Relaxed structures from a DFT study of the gas-phase abstraction MoOCl4 + CH3 → MoOCl3 + CH3Cl

They can include metastable forms and fragments. Learned potentials proposed many of the starting structures.

The products' complex (1 C, 4 Cl, 3 H, 1 Mo and 1 O atoms, doublet), relaxed in ωB97X-D3(BJ):
10
pbc="F F F"
Mo -0.091 -1.063 1.117
Cl 0.497 -0.111 3.105
Cl -0.115 -3.154 1.986
Cl 1.291 -1.685 -0.594
Cl 0.431 1.376 0.314
O -1.652 -0.865 0.667
C -0.027 1.374 -1.412
H -1.077 1.067 -1.476
H 0.628 0.664 -1.929
H 0.114 2.396 -1.779
